Relaxed crystal structures

HfTiSb (Pnma), relaxed in r2SCAN:
{"group": "Pnma", "cell": {"a": 7.215, "b": 3.8, "c": 8.833}, "sites": [["Hf", "4c", 0.0547, 0.25, 0.16], ["Ti", "4c", 0.1284, 0.25, 0.5584], ["Sb", "4c", 0.2501, 0.25, 0.8566]]}

HfTiSb (I4/mmm), relaxed in r2SCAN:
{"group": "I4/mmm", "cell": {"a": 3.958, "c": 15.419}, "sites": [["Ti", "4c", 0, 0.5, 0], ["Hf", "4e", 0, 0, 0.321], ["Sb", "4e", 0, 0, 0.1314]]}

Hf2Ti3N5 (R-3m), relaxed in r2SCAN:
{"group": "R-3m", "cell": {"a": 3.099, "c": 37.485}, "sites": [["Ti", "3a", 0, 0, 0], ["Ti", "6c", 0, 0, 0.1975], ["Hf", "6c", 0, 0, 0.4005], ["N", "6c", 0, 0, 0.1022], ["N", "6c", 0, 0, 0.3007], ["N", "3b", 0, 0, 0.5]]}

HfTiN (Imma), relaxed in r2SCAN:
{"group": "Imma", "cell": {"a": 4.513, "b": 4.081, "c": 9.184}, "sites": [["Hf", "4e", 0, 0.25, 0.3623], ["Ti", "4e", 0, 0.25, 0.898], ["N", "4e", 0, 0.25, 0.125]]}
